Relaxed structures from a DFT study of one added water molecule (whole or as two hydroxyls) in amorphous InGaZnO4 (cooled at 3 K/ps)

They can include metastable forms and reference structures, such as a clean host or a free molecule. Learned potentials proposed many of the starting structures, and made any amorphous part.

A periodic cell (Ga24H2In24O97Zn24), relaxed in r2SCAN:
171
Lattice="12.7568 0 0 0 12.7568 0 0 0 12.7568" pbc="T T T"
Zn 2.51 10.674 0.079
O 9.587 1.131 0.237
O 12.337 8.269 0.156
O 2.504 8.589 0.347
O 4.765 10.366 0.348
O 4.844 3.94 0.413
Ga 8.555 9.031 0.412
O 9.834 10.479 0.416
O 1.617 5.386 0.624
O 5.168 7.354 0.601
O 9.484 7.439 0.676
O 5.126 0.741 0.753
Zn 12.511 4.707 0.94
Ga 4.2 8.767 1.108
In 11.852 10.155 1.185
O 11.751 2.964 1.324
Zn 5.245 5.614 1.314
In 6.203 11.657 1.3
Zn 5.718 2.522 1.433
Ga 8.364 4.366 1.355
O 2.513 2.354 1.489
In 1.115 7.397 1.469
Zn 12.467 1.003 1.635
O 2.376 11.78 1.733
O 7.588 2.747 1.941
O 7.097 5.55 1.878
O 7.642 9.702 1.896
Zn 8.912 1.254 2.016
Zn 2.527 4.284 2.022
O 12.162 6.174 2.19
O 11.422 12.066 2.218
O 7.841 12.451 2.43
In 3.544 0.733 2.488
O 9.72 4.782 2.531
O 0.529 9.259 2.578
In 10.214 6.901 2.704
In 9.302 10.962 2.662
O 10.603 9.236 2.8
O 4.109 5.23 2.926
O 3.747 9.022 2.925
O 5.01 12.029 3.062
O 4.926 2.271 3.204
In 11.089 3.288 3.315
O 2.021 6.825 3.273
In 1.957 10.57 3.352
O 1.272 3.88 3.53
O 12.55 1.408 3.551
Ga 7.045 6.076 3.67
Ga 3.845 7.163 3.682
O 5.74 7.382 3.674
Zn 7.214 8.794 3.671
O 9.552 1.96 3.775
O 8.468 7.26 3.806
Zn 7.687 2.807 3.963
Ga 4.728 3.858 4.028
Ga 12.014 9.271 4.048
Zn 4.756 10.318 4.08
Zn 6.648 12.452 4.076
Ga 11.709 12.475 4.136
In 0.475 5.718 4.247
O 2.537 0.913 4.44
O 6.54 4.37 4.42
Ga 1.26 2.289 4.459
O 11.959 7.393 4.516
O 6.625 10.479 4.497
O 0.11 11.004 4.511
O 9.903 11.766 4.511
O 11.619 4.47 4.886
O 7.303 1.21 5.042
O 3.094 10.652 5.113
O 3.539 3.856 5.433
O 3.611 7.144 5.521
In 9.328 0.841 5.713
O 11.146 9.443 5.733
O 11.4 0.598 5.828
Zn 10.29 4.738 6.196
Ga 3.048 5.519 6.16
Ga 11.242 7.658 6.191
O 8.26 9.224 6.245
In 2.973 12.51 6.214
O 0.863 2.504 6.275
O 8.712 3.474 6.318
O 6.962 6.332 6.302
O 9.787 6.586 6.328
Zn 9.64 10.62 6.257
Zn 6.934 4.427 6.431
O 1.227 5.66 6.441
O 5.191 12.26 6.508
Zn 6.244 1.168 6.621
O 1.095 8.85 6.664
O 5.178 9.035 6.747
In 6.62 10.482 6.664
Ga 8.274 7.498 6.776
In 3.135 9.12 6.788
O 8.217 12.02 6.807
In 12.682 10.53 6.88
Ga 12.704 1.06 7.015
Zn 5.315 7.125 6.996
O 1.022 12.308 6.996
Zn 3.828 2.849 7.106
O 5.843 3.007 7.224
Zn 0.694 4.02 7.537
O 4.308 5.474 7.484
O 10.867 11.096 7.794
O 3.409 1.096 7.942
O 11.758 7.564 7.923
O 9.746 1.343 8.011
Ga 9.256 3.136 8.073
O 10.747 4.192 8.106
O 3.198 10.968 8.103
In 0.967 7.131 8.208
O 2.551 3.661 8.435
O 2.934 7.755 8.444
O 6.507 0.933 8.67
O 12.583 1.642 8.749
O 8.448 7.813 8.654
In 4.841 12.272 8.653
In 8.257 12.455 8.844
O 6.006 6.952 8.951
H 6.986 7.084 8.957
O 6.658 10.807 8.973
Ga 6.359 2.738 9.085
Ga 3.779 4.954 9.121
Zn 10.284 7.488 9.093
O 0.305 5.117 9.164
O 7.978 3.618 9.306
O 0.239 10.316 9.259
Ga 1.95 11.094 9.423
H 5.648 7.719 9.494
Ga 11.05 10.631 9.55
Ga 10.894 1.301 9.618
In 2.022 1.915 9.558
Zn 8.076 9.369 9.682
O 5.022 3.782 9.798
Ga 11.399 4.589 9.873
O 9.222 10.896 10.019
O 1.589 12.692 10.234
O 10.041 5.942 10.3
O 9.022 0.866 10.419
O 1.106 7.353 10.477
In 3.176 7.979 10.54
O 11.018 8.852 10.47
O 10.914 2.906 10.58
O 11.361 12.388 10.588
O 3.365 5.803 10.674
O 5.121 8.57 10.665
O 4.763 12.166 10.705
Zn 8.416 4.971 10.759
O 2.431 10.015 10.879
In 0.352 9.151 11.119
O 1.278 3.199 11.177
In 1.348 5.285 11.198
In 5.87 10.433 11.187
O 3.395 1.769 11.31
O 6.342 2.25 11.306
Ga 5.56 4.07 11.531
O 6.729 5.49 11.481
Ga 0.24 12.487 11.46
O 7.591 8.844 11.602
Ga 4.973 0.949 11.69
Zn 8.231 2.091 11.723
O 12.006 5.256 11.826
Zn 6.263 7.327 11.763
In 9.286 12.072 11.883
In 10.896 7.044 11.97
O 7.213 11.723 12.206
O 8.919 3.873 12.406
O 0.335 10.891 12.394
Ga 2.033 2.175 12.511
Zn 10.694 2.809 12.485
O 0.561 0.988 12.706

A periodic cell (Ga24H2In24O97Zn24), relaxed in HSE06:
171
Lattice="12.7568 0 0 0 12.7568 0 0 0 12.7568" pbc="T T T"
Zn 2.483 10.662 0.11
O 9.579 1.117 0.228
O 12.345 8.273 0.155
O 4.859 3.94 0.393
O 2.493 8.612 0.394
Ga 8.563 9.041 0.404
O 4.785 10.364 0.367
O 9.844 10.483 0.406
O 1.6 5.397 0.631
O 5.149 7.355 0.602
O 9.5 7.451 0.648
O 5.126 0.739 0.746
Zn 12.49 4.727 0.944
Ga 4.198 8.772 1.118
In 11.854 10.148 1.182
O 11.738 2.973 1.331
Ga 8.354 4.345 1.34
Zn 5.23 5.612 1.304
In 6.199 11.676 1.295
Zn 5.702 2.522 1.433
O 2.523 2.347 1.485
In 1.111 7.402 1.482
Zn 12.457 1.007 1.636
O 7.091 5.534 1.849
O 2.387 11.78 1.768
O 7.579 2.739 1.944
O 7.678 9.693 1.905
Zn 8.896 1.246 2.008
Zn 2.511 4.283 2.029
O 12.145 6.194 2.199
O 11.421 12.053 2.217
O 7.85 12.428 2.421
In 3.545 0.738 2.508
O 9.715 4.781 2.494
O 0.529 9.268 2.578
In 10.193 6.896 2.661
In 9.319 10.955 2.65
O 10.611 9.229 2.79
O 4.106 5.229 2.921
O 3.755 9.017 2.937
O 5.025 12.045 3.058
O 4.915 2.285 3.205
In 11.064 3.295 3.308
O 2.021 6.813 3.27
In 1.944 10.57 3.364
O 1.272 3.88 3.545
O 12.544 1.399 3.553
Ga 7.043 6.067 3.629
Ga 3.842 7.164 3.686
O 5.741 7.365 3.661
Zn 7.205 8.781 3.657
O 9.552 1.957 3.769
O 8.468 7.238 3.776
Zn 7.681 2.796 3.965
Ga 4.729 3.871 4.029
Ga 12.013 9.262 4.043
Zn 4.743 10.342 4.077
Zn 6.675 12.425 4.074
Ga 11.705 12.468 4.131
In 0.471 5.715 4.245
O 6.545 4.378 4.41
O 2.542 0.928 4.452
Ga 1.244 2.284 4.459
O 12.009 7.405 4.542
O 6.612 10.463 4.507
O 0.102 10.999 4.503
O 9.899 11.759 4.498
O 11.601 4.482 4.859
O 7.318 1.194 5.046
O 3.082 10.669 5.112
O 3.562 3.882 5.444
O 3.615 7.148 5.52
In 9.331 0.815 5.7
O 11.149 9.444 5.726
O 11.391 0.588 5.824
Zn 10.291 4.751 6.198
Ga 3.055 5.534 6.17
Ga 11.254 7.666 6.19
In 2.966 12.516 6.219
O 0.839 2.505 6.269
O 8.713 3.493 6.322
O 6.961 6.341 6.344
O 9.796 6.605 6.32
O 8.249 9.223 6.263
Zn 9.638 10.608 6.262
Zn 6.941 4.436 6.424
O 1.237 5.663 6.448
O 5.187 12.252 6.52
Zn 6.253 1.155 6.622
O 1.101 8.878 6.688
In 6.615 10.475 6.668
Ga 8.281 7.499 6.79
O 5.161 9.05 6.766
In 3.13 9.141 6.797
O 8.221 12.018 6.814
In 12.682 10.537 6.869
Ga 12.696 1.058 7.009
Zn 5.311 7.136 7.018
O 1.014 12.31 6.969
Zn 3.831 2.85 7.106
O 5.845 3.002 7.215
Zn 0.71 4.024 7.539
O 4.288 5.492 7.515
O 10.882 11.07 7.794
O 3.409 1.088 7.935
O 11.768 7.551 7.917
O 9.75 1.345 8.012
Ga 9.26 3.132 8.065
O 10.745 4.19 8.106
O 3.19 10.979 8.118
In 0.966 7.131 8.21
O 2.552 3.638 8.444
O 2.914 7.77 8.432
In 4.84 12.27 8.65
O 6.506 0.932 8.667
O 12.587 1.627 8.744
O 8.466 7.824 8.659
In 8.249 12.45 8.843
O 6.025 6.996 8.964
H 7 7.132 8.956
O 6.666 10.811 8.973
Ga 6.359 2.739 9.066
Ga 3.768 4.929 9.135
Zn 10.298 7.485 9.094
O 0.306 5.117 9.173
O 7.98 3.602 9.3
O 0.238 10.325 9.288
Ga 1.95 11.088 9.443
H 5.661 7.749 9.51
Ga 10.897 1.299 9.612
In 2.02 1.904 9.565
Ga 11.061 10.636 9.554
Zn 8.079 9.378 9.691
O 5.029 3.775 9.8
Ga 11.401 4.583 9.867
O 9.235 10.901 10.015
O 1.583 12.689 10.237
O 10.056 5.939 10.303
O 9.022 0.847 10.41
O 1.113 7.36 10.477
In 3.176 7.979 10.504
O 11.03 8.847 10.474
O 10.921 2.901 10.577
O 11.364 12.394 10.587
Zn 8.424 4.968 10.747
O 3.337 5.81 10.658
O 5.106 8.581 10.679
O 4.789 12.167 10.696
O 2.427 9.999 10.888
In 0.359 9.149 11.124
O 1.304 3.205 11.181
In 1.34 5.289 11.208
In 5.861 10.432 11.204
O 3.382 1.738 11.308
O 6.338 2.241 11.307
Ga 5.591 4.061 11.524
O 6.734 5.494 11.462
Ga 0.236 12.485 11.461
O 7.583 8.851 11.608
Ga 4.969 0.948 11.685
Zn 8.23 2.079 11.699
O 12.008 5.269 11.829
Zn 6.254 7.329 11.772
In 9.279 12.066 11.877
In 10.913 7.056 11.955
O 7.219 11.702 12.215
O 8.905 3.855 12.395
O 0.334 10.891 12.399
Ga 2.034 2.166 12.511
Zn 10.683 2.797 12.485
O 0.558 0.987 12.706

A periodic cell (Ga24H2In24O97Zn24), relaxed in r2SCAN:
171
Lattice="12.7568 0 0 0 12.7568 0 0 0 12.7568" pbc="T T T"
O 12.365 8.25 0.148
Zn 2.522 10.662 0.067
O 9.655 1.122 0.246
O 5.152 7.348 0.198
O 2.582 8.522 0.25
O 4.863 10.356 0.31
O 4.811 3.914 0.428
Ga 8.529 9.018 0.4
O 9.849 10.455 0.409
O 1.641 5.369 0.609
O 9.493 7.442 0.636
O 5.148 0.75 0.774
Zn 12.541 4.704 0.947
Ga 4.304 8.727 1
Zn 5.311 5.68 1.119
In 11.872 10.126 1.174
O 11.8 2.954 1.319
Ga 8.387 4.36 1.301
In 6.252 11.677 1.32
In 1.157 7.38 1.448
O 2.521 2.341 1.476
Zn 5.743 2.542 1.468
Zn 12.485 0.992 1.616
O 2.432 11.749 1.713
O 7.124 5.571 1.783
O 7.676 9.692 1.924
Zn 8.923 1.258 2.009
O 7.615 2.762 1.957
Zn 2.625 4.284 1.979
O 12.196 6.17 2.186
O 11.457 12.044 2.21
In 3.571 0.75 2.475
O 9.737 4.772 2.498
O 0.587 9.25 2.543
O 7.877 12.449 2.471
In 9.347 10.953 2.637
In 10.247 6.887 2.657
O 4.212 5.297 2.841
O 3.805 8.99 2.797
O 10.653 9.205 2.798
O 5.038 12.06 3.053
O 4.918 2.32 3.225
O 2.085 6.817 3.236
In 11.112 3.29 3.295
In 1.989 10.569 3.347
O 12.595 1.393 3.531
O 1.405 3.874 3.534
Ga 7.069 6.1 3.545
Ga 3.908 7.178 3.646
O 5.806 7.435 3.609
O 9.594 1.95 3.773
O 8.521 7.22 3.781
Zn 7.343 8.819 3.832
Zn 4.765 10.301 3.934
Zn 7.772 2.85 4.008
Ga 4.789 3.943 3.997
Ga 12.076 9.238 4.033
Zn 6.659 12.458 4.107
Ga 11.756 12.457 4.121
In 0.588 5.695 4.257
O 2.572 0.878 4.427
Ga 1.302 2.269 4.428
O 6.609 4.434 4.39
O 12.104 7.384 4.528
O 6.559 10.491 4.523
O 0.157 10.98 4.492
O 9.953 11.733 4.498
O 11.701 4.453 4.863
O 7.35 1.216 5.054
O 3.173 10.585 5.094
O 3.688 4.014 5.468
O 3.656 7.277 5.483
In 9.368 0.781 5.695
O 11.206 9.41 5.725
O 11.447 0.589 5.803
O 8.245 9.184 5.974
Zn 10.341 4.731 6.15
Ga 3.214 5.668 6.213
O 9.855 6.582 6.248
Ga 11.337 7.622 6.176
Zn 9.671 10.557 6.221
In 3.023 12.462 6.2
O 0.935 2.502 6.254
O 8.724 3.518 6.265
Zn 6.955 4.492 6.415
O 1.365 5.69 6.457
O 6.964 6.378 6.488
O 5.235 12.252 6.511
Zn 6.255 1.193 6.606
Ga 8.352 7.512 6.687
O 1.191 8.858 6.708
In 6.645 10.452 6.667
In 3.255 9.06 6.811
O 8.259 11.95 6.801
In 12.735 10.507 6.875
Ga 0.003 1.056 6.98
O 1.064 12.295 6.954
Zn 3.842 2.86 7.058
O 5.862 3.045 7.195
O 5.291 9.003 7.234
Zn 0.789 4.046 7.495
O 4.369 5.603 7.633
Zn 5.566 7.133 7.644
O 10.894 11.066 7.758
O 3.444 1.107 7.904
O 11.836 7.499 7.903
O 9.756 1.341 7.962
Ga 9.264 3.138 8.012
O 10.76 4.184 8.062
O 3.241 10.984 8.092
In 1.047 7.144 8.227
O 2.604 3.652 8.43
O 8.642 8.02 8.49
O 6.542 0.96 8.641
O 2.975 7.807 8.567
O 12.616 1.62 8.715
In 4.875 12.294 8.653
In 8.294 12.474 8.827
Ga 6.385 2.769 9.034
O 6.722 10.864 9.009
O 0.335 5.088 9.146
H 7.358 7.016 9.135
Zn 10.368 7.503 9.073
Ga 3.786 4.914 9.189
O 0.263 10.317 9.24
O 8.014 3.604 9.28
O 6.437 6.825 9.399
H 5.131 8.88 9.416
Ga 1.99 11.068 9.411
In 2.05 1.895 9.535
Ga 11.077 10.641 9.522
Ga 10.927 1.307 9.583
Zn 8.123 9.395 9.667
O 5.06 3.759 9.829
Ga 11.409 4.582 9.817
O 9.269 10.922 10.023
O 1.63 12.675 10.215
O 10.05 5.945 10.261
O 9.082 0.877 10.4
O 5.01 8.867 10.386
O 10.963 2.904 10.545
O 1.074 7.325 10.501
O 11.038 8.86 10.46
O 11.404 12.392 10.562
Zn 8.437 4.929 10.749
O 3.362 5.787 10.725
In 3.142 7.939 10.713
O 4.807 12.193 10.706
O 2.412 10.014 10.898
In 0.345 9.153 11.1
O 1.296 3.171 11.153
In 1.326 5.253 11.191
In 6.004 10.54 11.206
O 3.422 1.767 11.301
O 6.392 2.206 11.344
Zn 6.32 7.222 11.338
Ga 0.278 12.475 11.438
Ga 5.613 3.974 11.572
O 7.549 8.886 11.568
Ga 4.996 0.957 11.71
Zn 8.284 2.068 11.725
O 6.823 5.334 11.683
O 11.998 5.229 11.829
In 10.918 7.029 11.948
In 9.378 12.081 11.877
O 7.301 11.808 12.252
O 9.008 3.831 12.392
O 0.338 10.885 12.388
Ga 2.054 2.164 12.496
Zn 10.767 2.811 12.458
O 0.589 0.971 12.692

A periodic cell (Ga24H2In24O97Zn24), relaxed in HSE06:
171
Lattice="12.7568 0 0 0 12.7568 0 0 0 12.7568" pbc="T T T"
O 12.38 8.262 0.139
Zn 2.503 10.646 0.086
O 9.65 1.108 0.233
O 5.191 7.337 0.333
O 2.586 8.547 0.277
O 4.88 10.364 0.337
O 4.867 3.913 0.396
Ga 8.558 9.032 0.395
O 9.867 10.465 0.397
O 1.632 5.382 0.611
O 9.518 7.451 0.607
O 5.157 0.755 0.754
Zn 12.525 4.727 0.951
Ga 4.303 8.741 1.018
Zn 5.277 5.646 1.185
In 11.88 10.128 1.171
O 11.793 2.965 1.326
Ga 8.396 4.33 1.304
In 6.248 11.699 1.306
In 1.163 7.393 1.444
O 2.543 2.344 1.468
Zn 5.744 2.536 1.468
Zn 12.485 0.997 1.617
O 2.44 11.76 1.733
O 7.128 5.537 1.766
O 7.721 9.679 1.927
Zn 8.929 1.249 2.007
O 7.622 2.747 1.968
Zn 2.585 4.289 2.001
O 12.185 6.201 2.189
O 11.455 12.039 2.206
O 7.891 12.43 2.444
In 3.576 0.755 2.488
O 9.748 4.771 2.472
O 0.592 9.261 2.538
In 10.23 6.887 2.616
In 9.36 10.943 2.629
O 3.817 8.992 2.823
O 10.665 9.203 2.782
O 4.192 5.27 2.863
O 5.055 12.076 3.043
O 4.922 2.321 3.222
O 2.082 6.799 3.214
In 11.106 3.294 3.294
In 1.98 10.579 3.345
O 12.595 1.385 3.533
O 1.377 3.875 3.547
Ga 7.075 6.081 3.519
O 5.801 7.395 3.62
Ga 3.898 7.181 3.653
O 8.518 7.206 3.747
O 9.609 1.947 3.769
Zn 7.312 8.796 3.788
Zn 7.782 2.842 4.02
Ga 4.791 3.931 4.012
Ga 12.08 9.237 4.022
Zn 4.764 10.331 3.956
Zn 6.693 12.444 4.085
Ga 11.752 12.453 4.113
In 0.573 5.705 4.246
O 2.582 0.902 4.436
Ga 1.29 2.268 4.433
O 6.611 4.433 4.391
O 12.14 7.403 4.55
O 6.583 10.483 4.504
O 0.151 10.98 4.476
O 9.946 11.731 4.484
O 11.679 4.476 4.838
O 7.37 1.2 5.055
O 3.15 10.623 5.08
O 3.688 4.002 5.475
O 3.615 7.256 5.476
In 9.374 0.76 5.687
O 11.204 9.421 5.708
O 11.439 0.577 5.798
O 8.244 9.181 6.044
Zn 10.334 4.756 6.148
O 0.906 2.501 6.249
Ga 3.196 5.651 6.21
O 9.843 6.607 6.244
Ga 11.324 7.641 6.166
Zn 9.665 10.551 6.221
In 3.013 12.477 6.204
O 8.726 3.532 6.257
Zn 6.954 4.491 6.421
O 1.353 5.682 6.456
O 5.228 12.25 6.513
Zn 6.269 1.173 6.606
O 6.964 6.368 6.578
In 6.644 10.461 6.647
Ga 8.341 7.509 6.744
O 1.175 8.886 6.712
In 3.223 9.09 6.788
O 8.259 11.957 6.804
In 12.723 10.522 6.86
O 1.052 12.299 6.934
Ga 12.747 1.055 6.978
O 5.255 9.02 7.013
Zn 3.852 2.855 7.072
O 5.867 3.026 7.195
Zn 0.797 4.042 7.496
O 4.348 5.6 7.629
Zn 5.482 7.185 7.563
O 10.899 11.048 7.755
O 3.441 1.095 7.906
O 11.831 7.497 7.887
O 9.757 1.339 7.958
Ga 9.271 3.131 7.99
O 10.762 4.178 8.052
O 3.225 10.995 8.092
In 1.032 7.144 8.202
O 2.607 3.637 8.439
O 2.955 7.806 8.512
O 6.539 0.947 8.64
O 8.619 7.972 8.554
In 4.874 12.273 8.642
O 12.611 1.61 8.712
In 8.283 12.465 8.825
Ga 6.388 2.755 9.031
O 6.722 10.851 9.001
O 0.34 5.09 9.149
Zn 10.377 7.502 9.077
Ga 3.781 4.91 9.188
H 7.206 7.182 9.156
O 8.018 3.593 9.254
O 0.256 10.336 9.251
O 6.27 7.113 9.423
Ga 1.98 11.078 9.412
In 2.053 1.893 9.543
Ga 11.085 10.652 9.52
Ga 10.923 1.306 9.577
Zn 8.126 9.406 9.676
O 5.076 3.775 9.818
Ga 11.423 4.572 9.799
H 5.482 8.389 9.819
O 9.278 10.928 10.015
O 1.62 12.684 10.213
O 10.093 5.935 10.261
O 9.082 0.86 10.386
O 10.963 2.905 10.54
O 1.067 7.344 10.478
O 4.968 8.866 10.529
O 11.047 8.862 10.46
In 3.117 7.962 10.624
O 11.404 12.399 10.563
Zn 8.5 4.895 10.728
O 3.332 5.812 10.693
O 4.827 12.203 10.69
O 2.394 10.015 10.889
In 0.345 9.166 11.096
O 1.32 3.185 11.154
In 1.325 5.265 11.194
In 5.984 10.541 11.211
O 3.413 1.753 11.296
O 6.394 2.208 11.313
Ga 0.275 12.481 11.44
Ga 5.659 3.99 11.548
Zn 6.357 7.227 11.509
O 6.858 5.357 11.57
O 7.561 8.887 11.583
Ga 4.995 0.966 11.695
Zn 8.282 2.045 11.713
O 12.014 5.245 11.837
In 10.948 7.04 11.934
In 9.372 12.075 11.867
O 7.305 11.784 12.246
O 8.992 3.807 12.389
O 0.338 10.893 12.39
Ga 2.058 2.166 12.495
Zn 10.763 2.798 12.458
O 0.589 0.979 12.689
